Relaxed point defects in Pr3Pd6Ga2 (Im-3m)

Each is one defect in a periodic cell, named by the atoms that it adds and removes. Nearby atoms may have rearranged, and its site needn't be the most stable one. Unless it was free, the lattice is the bulk crystal's, which may come from another functional.

One interstitial H atom (Ga4HPd12Pr6), relaxed in r2SCAN with the lattice free:
23
Lattice="4.7779 4.7779 -4.7779 9.5558 9.5558 0 0 -9.5558 9.5558" pbc="T T T"
Pr 9.548 9.533 -2.756
Ga 7.159 7.144 -2.389
Ga 11.937 11.922 -2.389
Pr 4.77 4.755 -2.023
Pd 3.176 3.161 0
Pd 6.365 3.161 0
Pd 6.365 6.349 0
Pr 9.548 6.777 0
H 9.548 9.533 0
Pr 12.304 9.533 0
Pd 4.77 1.571 1.594
Pd 7.954 4.755 1.594
Ga 7.159 2.366 2.389
Ga 11.937 7.144 2.389
Pd 3.176 -0.023 3.183
Pd 6.365 -0.023 3.183
Pd 9.548 3.161 3.183
Pd 9.548 6.349 3.183
Pr 4.77 -2.045 4.777
Pd 7.954 1.571 4.777
Pr 11.571 4.755 4.777
Pd 6.365 -0.023 6.372
Pd 9.548 3.161 6.372
